Relaxed surfaces of TaPt4Zn3 (P4/mmm)

Miller indices refer to the conventional cell with roughly a = 2.9 Å, c = 14.6 Å. A slab's termination, or an adsorbate's site, needn't be the most stable one. Unless it was free, the lattice is the bulk crystal's, which may come from another functional.

A (104) slab (16 Pt, 4 Ta and 12 Zn atoms), relaxed in RPBE with the first 16 atoms held:
32
Lattice="2.8883 0 0 0 18.781 0 0 0 21.8958" pbc="T T F"
Zn 0 4.272 6.148
Zn 0 8.85 6.098
Pt 1.444 11.325 6.21
Zn 0 18.476 6.242
Pt 1.444 6.581 6.336
Pt 1.444 1.997 6.398
Ta 0 13.708 6.373
Pt 1.444 16.114 6.414
Pt 1.444 4.588 8.526
Zn 0 6.873 8.477
Pt 1.444 9.242 8.493
Zn 0 2.283 8.559
Ta 0 11.674 8.559
Pt 1.444 14.106 8.625
Zn 0 16.474 8.642
Pt 1.444 18.76 8.593
Pt 1.444 7.414 10.709
Zn 0 0.437 10.797
Pt 1.444 2.765 10.812
Zn 0 5.022 10.755
Ta 0 9.86 10.809
Pt 1.444 12.276 10.925
Zn 0 14.638 10.882
Pt 1.444 16.931 10.873
Pt 1.444 0.715 12.966
Pt 1.444 5.393 12.971
Ta 0 7.79 12.976
Pt 1.444 14.914 13.032
Zn 0 3.016 13.154
Pt 1.444 10.166 13.167
Zn 0 17.224 13.244
Zn 0 12.653 13.308

A (104) slab with OH added as an adsorbate (1 H, 1 O, 48 Pt, 12 Ta and 36 Zn atoms), relaxed in RPBE with the first 48 atoms held:
98
Lattice="8.665 0 0 0 18.781 0 0 0 21.8958" pbc="T T F"
Zn 0 4.272 6.148
Zn 2.888 4.272 6.148
Zn 5.777 4.272 6.148
Zn 0 8.85 6.098
Zn 2.888 8.85 6.098
Zn 5.777 8.85 6.098
Pt 1.444 11.325 6.21
Pt 4.332 11.325 6.21
Pt 7.221 11.325 6.21
Zn 0 18.476 6.242
Zn 2.888 18.476 6.242
Zn 5.777 18.476 6.242
Pt 1.444 6.581 6.336
Pt 4.332 6.581 6.336
Pt 7.221 6.581 6.336
Pt 1.444 1.997 6.398
Pt 4.332 1.997 6.398
Pt 7.221 1.997 6.398
Ta 0 13.708 6.373
Ta 2.888 13.708 6.373
Ta 5.777 13.708 6.373
Pt 1.444 16.114 6.414
Pt 4.332 16.114 6.414
Pt 7.221 16.114 6.414
Pt 1.444 4.588 8.526
Pt 4.332 4.588 8.526
Pt 7.221 4.588 8.526
Zn 0 6.873 8.477
Zn 2.888 6.873 8.477
Zn 5.777 6.873 8.477
Pt 1.444 9.242 8.493
Pt 4.332 9.242 8.493
Pt 7.221 9.242 8.493
Zn 0 2.283 8.559
Zn 2.888 2.283 8.559
Zn 5.777 2.283 8.559
Ta 0 11.674 8.559
Ta 2.888 11.674 8.559
Ta 5.777 11.674 8.559
Pt 1.444 14.106 8.625
Pt 4.332 14.106 8.625
Pt 7.221 14.106 8.625
Zn 0 16.474 8.642
Zn 2.888 16.474 8.642
Zn 5.777 16.474 8.642
Pt 1.444 18.76 8.593
Pt 4.332 18.76 8.593
Pt 7.221 18.76 8.593
Zn 2.912 5.019 10.707
Zn 5.777 5.022 10.747
Zn 8.641 5.019 10.707
Zn 0 0.427 10.802
Zn 2.889 0.427 10.802
Zn 5.777 0.425 10.799
Pt 1.444 2.741 10.796
Pt 4.337 2.749 10.808
Pt 7.217 2.749 10.808
Pt 1.444 7.435 10.796
Pt 4.313 7.419 10.759
Pt 7.24 7.419 10.759
Ta 0.006 9.859 10.808
Ta 2.882 9.859 10.808
Ta 5.777 9.858 10.794
Pt 1.444 12.288 10.893
Pt 4.335 12.267 10.918
Pt 7.218 12.267 10.918
Zn 2.89 14.632 10.886
Zn 5.777 14.629 10.883
Zn 8.663 14.632 10.886
Pt 1.444 16.921 10.873
Pt 4.333 16.922 10.873
Pt 7.22 16.922 10.873
Pt 1.444 5.275 12.828
Pt 4.321 5.41 12.946
Pt 7.232 5.41 12.946
Pt 1.444 0.72 12.968
Pt 4.336 0.728 12.968
Pt 7.218 0.728 12.968
Ta 5.777 7.772 12.977
Pt 1.444 14.935 13.035
Pt 4.336 14.92 13.035
Pt 7.217 14.92 13.035
Zn 2.901 3.018 13.147
Zn 8.653 3.018 13.147
Ta 0.075 7.816 13.149
Ta 2.814 7.815 13.148
Pt 4.331 10.154 13.146
Pt 7.222 10.154 13.146
Pt 1.444 10.299 13.117
Zn 5.777 3.064 13.152
Zn 2.893 17.237 13.239
Zn 5.777 17.238 13.238
Zn 8.66 17.237 13.239
Zn 5.777 12.643 13.304
Zn 2.896 12.675 13.301
Zn 8.657 12.675 13.301
O 1.444 7.64 14.812
H 1.444 6.78 15.271

A (104) slab with OH added as an adsorbate (1 H, 1 O, 48 Pt, 12 Ta and 36 Zn atoms), relaxed in RPBE with the first 48 atoms held:
98
Lattice="8.665 0 0 0 18.781 0 0 0 21.8958" pbc="T T F"
Zn 0 4.272 6.148
Zn 2.888 4.272 6.148
Zn 5.777 4.272 6.148
Zn 0 8.85 6.098
Zn 2.888 8.85 6.098
Zn 5.777 8.85 6.098
Pt 1.444 11.325 6.21
Pt 4.332 11.325 6.21
Pt 7.221 11.325 6.21
Zn 0 18.476 6.242
Zn 2.888 18.476 6.242
Zn 5.777 18.476 6.242
Pt 1.444 6.581 6.336
Pt 4.332 6.581 6.336
Pt 7.221 6.581 6.336
Pt 1.444 1.997 6.398
Pt 4.332 1.997 6.398
Pt 7.221 1.997 6.398
Ta 0 13.708 6.373
Ta 2.888 13.708 6.373
Ta 5.777 13.708 6.373
Pt 1.444 16.114 6.414
Pt 4.332 16.114 6.414
Pt 7.221 16.114 6.414
Pt 1.444 4.588 8.526
Pt 4.332 4.588 8.526
Pt 7.221 4.588 8.526
Zn 0 6.873 8.477
Zn 2.888 6.873 8.477
Zn 5.777 6.873 8.477
Pt 1.444 9.242 8.493
Pt 4.332 9.242 8.493
Pt 7.221 9.242 8.493
Zn 0 2.283 8.559
Zn 2.888 2.283 8.559
Zn 5.777 2.283 8.559
Ta 0 11.674 8.559
Ta 2.888 11.674 8.559
Ta 5.777 11.674 8.559
Pt 1.444 14.106 8.625
Pt 4.332 14.106 8.625
Pt 7.221 14.106 8.625
Zn 0 16.474 8.642
Zn 2.888 16.474 8.642
Zn 5.777 16.474 8.642
Pt 1.444 18.76 8.593
Pt 4.332 18.76 8.593
Pt 7.221 18.76 8.593
Zn 0.001 5.009 10.717
Zn 2.901 5.019 10.736
Zn 5.764 5.019 10.736
Pt 4.335 7.415 10.722
Zn 0 0.424 10.803
Zn 2.888 0.421 10.802
Zn 5.777 0.421 10.802
Pt 1.448 2.746 10.806
Pt 4.333 2.744 10.813
Pt 7.218 2.746 10.806
Pt 1.403 7.417 10.765
Pt 7.264 7.419 10.766
Ta -0.001 9.847 10.819
Ta 2.885 9.861 10.797
Ta 5.78 9.861 10.798
Pt 1.444 12.263 10.912
Pt 4.333 12.267 10.913
Pt 7.222 12.264 10.91
Zn 0 14.627 10.885
Zn 2.888 14.625 10.885
Zn 5.777 14.625 10.885
Pt 1.444 16.916 10.874
Pt 4.332 16.917 10.875
Pt 7.221 16.916 10.874
Pt 1.436 5.369 12.907
Pt 7.229 5.369 12.905
Pt 1.445 0.719 12.97
Pt 4.332 0.728 12.969
Pt 7.22 0.719 12.97
Pt 4.332 5.407 12.958
Ta 2.874 7.782 12.956
Ta 5.796 7.783 12.962
Pt 1.446 14.914 13.034
Pt 4.332 14.909 13.034
Pt 7.219 14.915 13.034
Zn 0 3.019 13.145
Pt 1.436 10.17 13.14
Pt 4.332 10.153 13.147
Pt 7.227 10.174 13.14
Zn 2.884 3.038 13.151
Zn 5.78 3.038 13.151
Zn 0 17.229 13.239
Zn 2.891 17.23 13.239
Zn 5.773 17.23 13.239
Zn 2.889 12.639 13.296
Zn 5.776 12.64 13.294
Zn 0 12.656 13.289
Ta 8.663 7.743 13.44
O 8.652 7.643 15.332
H 8.633 8.254 16.081

A (104) slab with O2H added as an adsorbate (1 H, 2 O, 48 Pt, 12 Ta and 36 Zn atoms), relaxed in RPBE with the first 48 atoms held:
99
Lattice="8.665 0 0 0 18.781 0 0 0 21.8958" pbc="T T F"
Zn 0 4.272 6.148
Zn 2.888 4.272 6.148
Zn 5.777 4.272 6.148
Zn 0 8.85 6.098
Zn 2.888 8.85 6.098
Zn 5.777 8.85 6.098
Pt 1.444 11.325 6.21
Pt 4.332 11.325 6.21
Pt 7.221 11.325 6.21
Zn 0 18.476 6.242
Zn 2.888 18.476 6.242
Zn 5.777 18.476 6.242
Pt 1.444 6.581 6.336
Pt 4.332 6.581 6.336
Pt 7.221 6.581 6.336
Pt 1.444 1.997 6.398
Pt 4.332 1.997 6.398
Pt 7.221 1.997 6.398
Ta 0 13.708 6.373
Ta 2.888 13.708 6.373
Ta 5.777 13.708 6.373
Pt 1.444 16.114 6.414
Pt 4.332 16.114 6.414
Pt 7.221 16.114 6.414
Pt 1.444 4.588 8.526
Pt 4.332 4.588 8.526
Pt 7.221 4.588 8.526
Zn 0 6.873 8.477
Zn 2.888 6.873 8.477
Zn 5.777 6.873 8.477
Pt 1.444 9.242 8.493
Pt 4.332 9.242 8.493
Pt 7.221 9.242 8.493
Zn 0 2.283 8.559
Zn 2.888 2.283 8.559
Zn 5.777 2.283 8.559
Ta 0 11.674 8.559
Ta 2.888 11.674 8.559
Ta 5.777 11.674 8.559
Pt 1.444 14.106 8.625
Pt 4.332 14.106 8.625
Pt 7.221 14.106 8.625
Zn 0 16.474 8.642
Zn 2.888 16.474 8.642
Zn 5.777 16.474 8.642
Pt 1.444 18.76 8.593
Pt 4.332 18.76 8.593
Pt 7.221 18.76 8.593
Zn 0.002 5.036 10.679
Zn 2.9 5.03 10.702
Zn 5.767 5.032 10.698
Zn 0.001 0.428 10.803
Zn 2.889 0.432 10.801
Zn 5.775 0.429 10.799
Pt 1.446 2.731 10.783
Pt 7.219 2.736 10.786
Pt 4.335 2.752 10.797
Pt 4.339 7.424 10.805
Ta 5.781 9.847 10.799
Ta 0 9.868 10.793
Ta 2.885 9.853 10.787
Pt 1.445 7.442 10.891
Pt 7.229 7.448 10.868
Pt 1.448 12.293 10.889
Pt 4.333 12.261 10.918
Pt 7.217 12.29 10.892
Zn 2.893 14.635 10.889
Zn 5.773 14.637 10.889
Zn 8.663 14.638 10.891
Pt 1.445 16.926 10.869
Pt 4.332 16.929 10.87
Pt 7.22 16.927 10.871
Pt 1.438 5.241 12.821
Pt 7.226 5.309 12.833
Pt 4.343 5.433 12.915
Pt 1.448 0.731 12.968
Pt 4.334 0.74 12.966
Pt 7.216 0.732 12.965
Pt 4.332 14.949 13.042
Pt 1.445 14.957 13.037
Pt 7.219 14.956 13.041
Zn 2.909 3.041 13.137
Zn 8.657 3.003 13.138
Zn 5.767 3.055 13.137
Pt 4.328 10.131 13.122
Pt 1.439 10.318 13.084
Pt 7.213 10.292 13.097
Ta 5.834 7.776 13.229
Zn 0 17.254 13.243
Zn 2.893 17.255 13.244
Zn 5.772 17.254 13.245
Ta 2.83 7.785 13.254
Ta 8.643 7.929 13.274
Zn 0.002 12.714 13.291
Zn 2.891 12.703 13.288
Zn 5.769 12.706 13.276
O 1.499 7.578 14.605
O 7.115 7.655 14.874
H 7.166 6.839 15.403

A (104) slab with O2H added as an adsorbate (1 H, 2 O, 48 Pt, 12 Ta and 36 Zn atoms), relaxed in RPBE with the first 48 atoms held:
99
Lattice="8.665 0 0 0 18.781 0 0 0 21.8958" pbc="T T F"
Zn 0 4.272 6.148
Zn 2.888 4.272 6.148
Zn 5.777 4.272 6.148
Zn 0 8.85 6.098
Zn 2.888 8.85 6.098
Zn 5.777 8.85 6.098
Pt 1.444 11.325 6.21
Pt 4.332 11.325 6.21
Pt 7.221 11.325 6.21
Zn 0 18.476 6.242
Zn 2.888 18.476 6.242
Zn 5.777 18.476 6.242
Pt 1.444 6.581 6.336
Pt 4.332 6.581 6.336
Pt 7.221 6.581 6.336
Pt 1.444 1.997 6.398
Pt 4.332 1.997 6.398
Pt 7.221 1.997 6.398
Ta 0 13.708 6.373
Ta 2.888 13.708 6.373
Ta 5.777 13.708 6.373
Pt 1.444 16.114 6.414
Pt 4.332 16.114 6.414
Pt 7.221 16.114 6.414
Pt 1.444 4.588 8.526
Pt 4.332 4.588 8.526
Pt 7.221 4.588 8.526
Zn 0 6.873 8.477
Zn 2.888 6.873 8.477
Zn 5.777 6.873 8.477
Pt 1.444 9.242 8.493
Pt 4.332 9.242 8.493
Pt 7.221 9.242 8.493
Zn 0 2.283 8.559
Zn 2.888 2.283 8.559
Zn 5.777 2.283 8.559
Ta 0 11.674 8.559
Ta 2.888 11.674 8.559
Ta 5.777 11.674 8.559
Pt 1.444 14.106 8.625
Pt 4.332 14.106 8.625
Pt 7.221 14.106 8.625
Zn 0 16.474 8.642
Zn 2.888 16.474 8.642
Zn 5.777 16.474 8.642
Pt 1.444 18.76 8.593
Pt 4.332 18.76 8.593
Pt 7.221 18.76 8.593
Zn 0.001 5.009 10.718
Zn 2.896 5.019 10.735
Zn 5.766 5.015 10.735
Pt 4.328 7.414 10.725
Zn 0.001 0.422 10.802
Zn 2.888 0.421 10.801
Zn 5.776 0.421 10.801
Pt 1.446 2.745 10.807
Pt 4.331 2.745 10.816
Pt 7.219 2.741 10.803
Pt 1.396 7.421 10.78
Pt 7.255 7.413 10.759
Ta 2.885 9.857 10.801
Ta 5.777 9.857 10.799
Ta 8.664 9.865 10.808
Pt 1.446 12.269 10.911
Pt 4.332 12.265 10.917
Pt 7.218 12.267 10.913
Zn 0 14.627 10.884
Zn 2.889 14.627 10.883
Zn 5.777 14.626 10.883
Pt 1.445 16.916 10.875
Pt 4.333 16.917 10.875
Pt 7.221 16.916 10.873
Pt 1.438 5.342 12.918
Pt 7.223 5.352 12.9
Pt 1.445 0.71 12.969
Pt 4.332 0.72 12.969
Pt 7.22 0.712 12.968
Pt 4.332 5.392 12.952
Ta 2.878 7.77 12.975
Ta 5.785 7.768 12.961
Pt 1.446 14.911 13.034
Pt 4.333 14.91 13.034
Pt 7.219 14.909 13.034
Zn 8.664 3.006 13.147
Pt 1.443 10.179 13.143
Pt 4.335 10.15 13.149
Pt 7.234 10.16 13.142
Zn 2.885 3.023 13.154
Zn 5.782 3.026 13.15
Zn -0.001 17.222 13.24
Zn 2.891 17.225 13.242
Zn 5.775 17.226 13.241
Zn 2.892 12.647 13.292
Zn 5.777 12.643 13.292
Zn 0 12.652 13.289
Ta 0.014 7.767 13.361
O 0.051 7.474 15.245
H 0.548 5.66 15.453
O 0.324 6.361 16.119

A (104) slab (48 Pt, 12 Ta and 36 Zn atoms), relaxed in RPBE with the first 48 atoms held:
96
Lattice="8.665 0 0 0 18.781 0 0 0 21.8958" pbc="T T F"
Zn 0 4.272 6.148
Zn 2.888 4.272 6.148
Zn 5.777 4.272 6.148
Zn 0 8.85 6.098
Zn 2.888 8.85 6.098
Zn 5.777 8.85 6.098
Pt 1.444 11.325 6.21
Pt 4.332 11.325 6.21
Pt 7.221 11.325 6.21
Zn 0 18.476 6.242
Zn 2.888 18.476 6.242
Zn 5.777 18.476 6.242
Pt 1.444 6.581 6.336
Pt 4.332 6.581 6.336
Pt 7.221 6.581 6.336
Pt 1.444 1.997 6.398
Pt 4.332 1.997 6.398
Pt 7.221 1.997 6.398
Ta 0 13.708 6.373
Ta 2.888 13.708 6.373
Ta 5.777 13.708 6.373
Pt 1.444 16.114 6.414
Pt 4.332 16.114 6.414
Pt 7.221 16.114 6.414
Pt 1.444 4.588 8.526
Pt 4.332 4.588 8.526
Pt 7.221 4.588 8.526
Zn 0 6.873 8.477
Zn 2.888 6.873 8.477
Zn 5.777 6.873 8.477
Pt 1.444 9.242 8.493
Pt 4.332 9.242 8.493
Pt 7.221 9.242 8.493
Zn 0 2.283 8.559
Zn 2.888 2.283 8.559
Zn 5.777 2.283 8.559
Ta 0 11.674 8.559
Ta 2.888 11.674 8.559
Ta 5.777 11.674 8.559
Pt 1.444 14.106 8.625
Pt 4.332 14.106 8.625
Pt 7.221 14.106 8.625
Zn 0 16.474 8.642
Zn 2.888 16.474 8.642
Zn 5.777 16.474 8.642
Pt 1.444 18.76 8.593
Pt 4.332 18.76 8.593
Pt 7.221 18.76 8.593
Pt 1.445 7.412 10.708
Pt 4.333 7.413 10.709
Pt 7.221 7.411 10.707
Zn 0 0.429 10.8
Zn 2.889 0.428 10.8
Zn 5.776 0.428 10.8
Pt 1.445 2.756 10.815
Pt 4.332 2.754 10.814
Pt 7.22 2.756 10.815
Zn 0 5.018 10.759
Zn 2.889 5.018 10.758
Zn 5.776 5.018 10.758
Ta 0 9.858 10.804
Ta 2.888 9.858 10.804
Ta 5.777 9.858 10.804
Pt 1.444 12.269 10.92
Pt 4.332 12.27 10.922
Pt 7.221 12.269 10.92
Zn 0 14.628 10.881
Zn 2.887 14.628 10.881
Zn 5.778 14.628 10.881
Pt 1.444 16.92 10.875
Pt 4.333 16.919 10.875
Pt 7.221 16.92 10.875
Pt 1.444 0.715 12.968
Pt 4.333 0.715 12.968
Pt 7.221 0.715 12.968
Pt 1.445 5.384 12.968
Pt 4.333 5.386 12.971
Pt 7.22 5.384 12.968
Ta 0 7.784 12.978
Ta 2.886 7.782 12.977
Ta 5.779 7.782 12.977
Pt 1.444 14.908 13.032
Pt 4.333 14.906 13.029
Pt 7.221 14.908 13.031
Zn 0 3.02 13.154
Zn 2.889 3.021 13.156
Zn 5.776 3.021 13.156
Pt 1.444 10.16 13.161
Pt 4.333 10.161 13.161
Pt 7.221 10.16 13.161
Zn 0 17.224 13.239
Zn 2.888 17.224 13.237
Zn 5.777 17.224 13.237
Zn 0 12.639 13.299
Zn 2.888 12.641 13.304
Zn 5.778 12.641 13.305

A (001) slab (8 Pt, 2 Ta and 6 Zn atoms), relaxed in RPBE with the first 9 atoms held:
16
Lattice="2.8883 0 0 0 5.7766 0 0 0 29.707" pbc="T T F"
Zn 0 0 6.488
Pt 1.444 1.505 8.008
Pt 1.444 4.272 8.008
Zn 0 0 9.768
Zn 0 2.888 9.768
Pt 1.444 1.444 11.564
Pt 1.444 4.332 11.564
Zn 0 0 13.336
Zn 0 2.888 13.336
Pt 1.444 1.442 15.208
Pt 1.444 4.335 15.208
Ta 0 0 17.183
Ta 0 2.888 17.15
Pt 1.444 1.433 19.076
Pt 1.444 4.344 19.076
Zn 0 2.888 20.807

A (001) slab with OH added as an adsorbate (1 H, 1 O, 24 Pt, 6 Ta and 18 Zn atoms), relaxed in RPBE with the first 21 atoms held:
50
Lattice="2.8883 5.7766 0 -5.7766 5.7766 0 0 0 29.707" pbc="T T F"
Zn -2.888 2.888 6.403
Zn 0 2.888 6.403
Zn -2.888 8.665 6.403
Pt -4.332 4.349 8.125
Pt -1.444 4.349 8.125
Pt 1.444 4.349 8.125
Pt -4.332 7.204 8.125
Pt -1.444 7.204 8.125
Pt 1.444 7.204 8.125
Ta 0 0 10.035
Ta -2.888 2.888 10.035
Ta 0 2.888 10.035
Ta -2.888 5.777 10.035
Ta 0 5.777 10.035
Ta -2.888 8.665 10.035
Pt -1.444 1.444 11.993
Pt -4.332 4.332 11.993
Pt -1.444 4.332 11.993
Pt 1.444 4.332 11.993
Pt -4.332 7.221 11.993
Pt -1.444 7.221 11.993
Zn -2.881 2.886 13.865
Zn -0.007 2.892 13.865
Zn -2.882 5.779 13.862
Zn 0 5.777 13.863
Zn 2.882 5.779 13.863
Zn -2.889 8.666 13.864
Pt -4.326 4.338 15.608
Pt -1.443 4.343 15.644
Pt 1.439 4.347 15.637
Pt -4.339 7.22 15.614
Pt -1.438 7.211 15.638
Pt 1.442 7.214 15.646
Zn -0.011 2.92 17.422
Zn 0.009 8.641 17.424
Zn -2.886 8.669 17.383
Zn -2.871 5.777 17.455
Zn 0 5.778 17.523
Zn 2.872 5.777 17.454
Pt -4.333 7.264 19.111
Pt -1.444 10.067 19.113
Pt -1.4 1.519 19.242
Pt -1.488 4.262 19.245
Pt 1.485 4.258 19.23
Pt -1.486 7.3 19.231
Zn 0 5.78 20.674
Zn -5.749 5.784 20.811
Zn -2.917 5.798 20.811
O -4.333 5.785 22.265
H -4.331 4.959 22.777

A (001) slab with OH added as an adsorbate (1 H, 1 O, 24 Pt, 6 Ta and 18 Zn atoms), relaxed in RPBE with the first 27 atoms held:
50
Lattice="2.8883 5.7766 0 -5.7766 5.7766 0 0 0 29.707" pbc="T T F"
Zn 0 0 6.488
Zn -2.888 5.777 6.488
Zn 0 5.777 6.488
Pt -1.444 1.505 8.008
Pt -1.444 4.272 8.008
Pt 1.444 4.272 8.008
Pt -4.332 7.281 8.008
Pt -1.444 7.281 8.008
Pt -1.444 10.048 8.008
Zn 0 0 9.768
Zn -2.888 2.888 9.768
Zn 0 2.888 9.768
Zn -2.888 5.777 9.768
Zn 0 5.777 9.768
Zn -2.888 8.665 9.768
Pt -1.444 1.444 11.564
Pt -4.332 4.332 11.564
Pt -1.444 4.332 11.564
Pt 1.444 4.332 11.564
Pt -4.332 7.221 11.564
Pt -1.444 7.221 11.564
Zn 0 0 13.336
Zn -2.888 2.888 13.336
Zn 0 2.888 13.336
Zn -2.888 5.777 13.336
Zn 0 5.777 13.336
Zn -2.888 8.665 13.336
Pt -4.333 4.334 15.207
Pt -1.444 4.334 15.212
Pt 1.442 4.331 15.214
Pt -4.33 7.222 15.221
Pt -1.446 7.219 15.209
Pt 1.445 7.218 15.208
Ta -2.889 2.888 17.143
Ta -0.004 2.89 17.172
Ta -5.775 5.776 17.162
Ta -2.878 5.764 17.187
Ta -0.012 5.787 17.184
Ta -2.886 8.665 17.171
Pt -1.429 1.431 19.065
Pt -1.429 4.33 19.09
Pt 1.447 4.327 19.061
Pt -4.336 7.216 19.073
Pt -1.459 7.22 19.083
Pt -1.46 10.12 19.072
Zn 0 8.661 20.792
Zn -0.075 2.914 20.907
Zn -2.813 8.688 20.905
O -4.332 8.606 22.252
H -4.333 7.821 22.826

A (001) slab with O2H added as an adsorbate (1 H, 2 O, 24 Pt, 6 Ta and 18 Zn atoms), relaxed in RPBE with the first 21 atoms held:
51
Lattice="2.8883 5.7766 0 -5.7766 5.7766 0 0 0 29.707" pbc="T T F"
Zn -2.888 2.888 6.403
Zn 0 2.888 6.403
Zn -2.888 8.665 6.403
Pt -4.332 4.349 8.125
Pt -1.444 4.349 8.125
Pt 1.444 4.349 8.125
Pt -4.332 7.204 8.125
Pt -1.444 7.204 8.125
Pt 1.444 7.204 8.125
Ta 0 0 10.035
Ta -2.888 2.888 10.035
Ta 0 2.888 10.035
Ta -2.888 5.777 10.035
Ta 0 5.777 10.035
Ta -2.888 8.665 10.035
Pt -1.444 1.444 11.993
Pt -4.332 4.332 11.993
Pt -1.444 4.332 11.993
Pt 1.444 4.332 11.993
Pt -4.332 7.221 11.993
Pt -1.444 7.221 11.993
Zn -0.001 2.888 13.864
Zn -5.77 5.777 13.862
Zn -2.889 5.776 13.863
Zn -0.006 5.777 13.863
Zn -2.881 8.662 13.865
Zn -0.007 8.667 13.865
Pt -4.331 4.34 15.641
Pt -1.449 4.343 15.636
Pt 1.45 4.337 15.608
Pt -4.328 7.21 15.637
Pt -1.448 7.211 15.644
Pt 1.438 7.217 15.615
Zn -2.896 2.91 17.416
Zn 0.002 2.889 17.386
Zn -2.883 8.644 17.418
Zn -5.76 5.777 17.455
Zn -2.889 5.775 17.515
Zn -0.017 5.774 17.455
Pt -1.445 1.48 19.12
Pt 1.444 4.291 19.118
Pt -1.41 4.252 19.222
Pt -4.367 7.3 19.228
Pt -1.408 7.293 19.229
Pt -1.482 10.037 19.231
Zn -2.887 5.773 20.677
Zn 0 0.008 20.803
Zn -0.002 5.778 20.803
O 1.444 5.801 22.222
H 1.414 3.946 22.802
O 1.447 4.783 23.307

A (104) slab with H added as an adsorbate (1 H, 32 Pt, 8 Ta and 24 Zn atoms), relaxed in RPBE with the first 32 atoms held:
65
Lattice="5.7766 0 0 0 18.781 0 0 0 21.8958" pbc="T T F"
Zn 0 4.272 6.148
Zn 2.888 4.272 6.148
Zn 0 8.85 6.098
Zn 2.888 8.85 6.098
Pt 1.444 11.324 6.21
Pt 4.332 11.324 6.21
Zn 0 18.476 6.242
Zn 2.888 18.476 6.242
Pt 1.444 6.581 6.336
Pt 4.332 6.581 6.336
Pt 1.444 1.997 6.398
Pt 4.332 1.997 6.398
Ta 0 13.708 6.373
Ta 2.888 13.708 6.373
Pt 1.444 16.114 6.414
Pt 4.332 16.114 6.414
Pt 1.444 4.588 8.526
Pt 4.332 4.588 8.526
Zn 0 6.873 8.477
Zn 2.888 6.873 8.477
Pt 1.444 9.242 8.493
Pt 4.332 9.242 8.493
Zn 0 2.283 8.559
Zn 2.888 2.283 8.559
Ta 0 11.674 8.559
Ta 2.888 11.674 8.559
Pt 1.444 14.106 8.625
Pt 4.332 14.106 8.625
Zn 0 16.474 8.642
Zn 2.888 16.474 8.642
Pt 1.444 18.76 8.593
Pt 4.332 18.76 8.593
Zn 0.005 5.019 10.723
Zn 2.883 5.019 10.723
Pt 1.444 7.41 10.737
Zn 2.89 0.441 10.802
Zn 5.775 0.441 10.802
Pt 1.444 2.756 10.795
Pt 4.332 2.752 10.795
Pt 4.332 7.441 10.776
Ta 2.891 9.857 10.808
Ta 5.774 9.857 10.808
Pt 1.444 12.271 10.916
Pt 4.332 12.278 10.906
Zn 0.004 14.648 10.884
Zn 2.885 14.648 10.884
Pt 1.444 16.943 10.865
Pt 4.332 16.938 10.862
Pt 4.332 5.333 12.885
Pt 1.444 5.427 12.93
Pt 1.444 0.739 12.971
Pt 4.332 0.742 12.973
Pt 1.444 14.942 13.034
Pt 4.332 14.943 13.028
Zn 0.013 3.043 13.146
Zn 2.875 3.043 13.146
Ta 2.926 7.81 13.07
Ta 5.739 7.81 13.07
Pt 1.444 10.168 13.14
Pt 4.332 10.274 13.136
Zn -0.001 17.251 13.24
Zn 2.889 17.251 13.24
Zn 0.005 12.689 13.303
Zn 2.883 12.689 13.303
H 4.332 7.619 14.398

A (001) slab with H added as an adsorbate (1 H, 16 Pt, 4 Ta and 12 Zn atoms), relaxed in RPBE with the first 26 atoms held:
33
Lattice="5.7766 0 0 0 5.7766 0 0 0 29.707" pbc="T T F"
Zn 0 2.888 6.403
Zn 2.888 2.888 6.403
Pt 1.444 1.428 8.125
Pt 4.332 1.428 8.125
Pt 1.444 4.349 8.125
Pt 4.332 4.349 8.125
Ta 0 0 10.035
Ta 2.888 0 10.035
Ta 0 2.888 10.035
Ta 2.888 2.888 10.035
Pt 1.444 1.444 11.993
Pt 4.332 1.444 11.993
Pt 1.444 4.332 11.993
Pt 4.332 4.332 11.993
Zn 0 0 13.871
Zn 2.888 0 13.871
Zn 0 2.888 13.871
Zn 2.888 2.888 13.871
Pt 1.444 1.444 15.643
Pt 4.332 1.444 15.643
Pt 1.444 4.332 15.643
Pt 4.332 4.332 15.643
Zn 0 0 17.439
Zn 2.888 0 17.439
Zn 0 2.888 17.439
Zn 2.888 2.888 17.439
Pt 4.332 1.493 19.186
Pt 4.332 4.282 19.187
Pt 1.444 1.454 19.258
Pt 1.444 4.324 19.258
H 1.444 2.89 20.242
Zn 2.941 0 20.785
Zn 5.724 0 20.785

A (001) slab with H added as an adsorbate (1 H, 16 Pt, 4 Ta and 12 Zn atoms), relaxed in RPBE with the first 26 atoms held:
33
Lattice="5.7766 0 0 0 5.7766 0 0 0 29.707" pbc="T T F"
Zn 0 0 6.488
Zn 2.888 0 6.488
Pt 1.444 1.505 8.008
Pt 4.332 1.505 8.008
Pt 1.444 4.272 8.008
Pt 4.332 4.272 8.008
Zn 0 0 9.768
Zn 2.888 0 9.768
Zn 0 2.888 9.768
Zn 2.888 2.888 9.768
Pt 1.444 1.444 11.564
Pt 4.332 1.444 11.564
Pt 1.444 4.332 11.564
Pt 4.332 4.332 11.564
Zn 0 0 13.336
Zn 2.888 0 13.336
Zn 0 2.888 13.336
Zn 2.888 2.888 13.336
Pt 1.444 1.444 15.214
Pt 4.332 1.444 15.214
Pt 1.444 4.332 15.214
Pt 4.332 4.332 15.214
Ta 0 0 17.172
Ta 2.888 0 17.172
Ta 0 2.888 17.172
Ta 2.888 2.888 17.172
Pt 4.332 1.434 19.066
Pt 4.332 4.343 19.067
Pt 1.444 1.419 19.154
Pt 1.444 4.356 19.153
H 1.444 0 20.267
Zn 2.905 2.888 20.832
Zn 5.76 2.888 20.832

A (001) slab with H added as an adsorbate (1 H, 16 Pt, 4 Ta and 12 Zn atoms), relaxed in RPBE with the first 26 atoms held:
33
Lattice="5.7766 0 0 0 5.7766 0 0 0 29.707" pbc="T T F"
Zn 0 2.888 6.403
Zn 2.888 2.888 6.403
Pt 1.444 1.428 8.125
Pt 4.332 1.428 8.125
Pt 1.444 4.349 8.125
Pt 4.332 4.349 8.125
Ta 0 0 10.035
Ta 2.888 0 10.035
Ta 0 2.888 10.035
Ta 2.888 2.888 10.035
Pt 1.444 1.444 11.993
Pt 4.332 1.444 11.993
Pt 1.444 4.332 11.993
Pt 4.332 4.332 11.993
Zn 0 0 13.871
Zn 2.888 0 13.871
Zn 0 2.888 13.871
Zn 2.888 2.888 13.871
Pt 1.444 1.444 15.643
Pt 4.332 1.444 15.643
Pt 1.444 4.332 15.643
Pt 4.332 4.332 15.643
Zn 0 0 17.439
Zn 2.888 0 17.439
Zn 0 2.888 17.439
Zn 2.888 2.888 17.439
Pt 1.425 1.486 19.18
Pt 4.351 1.486 19.18
Pt 1.425 4.291 19.18
Pt 4.351 4.291 19.18
Zn 2.888 0 20.68
Zn 0 0 20.921
H 0 0 22.488
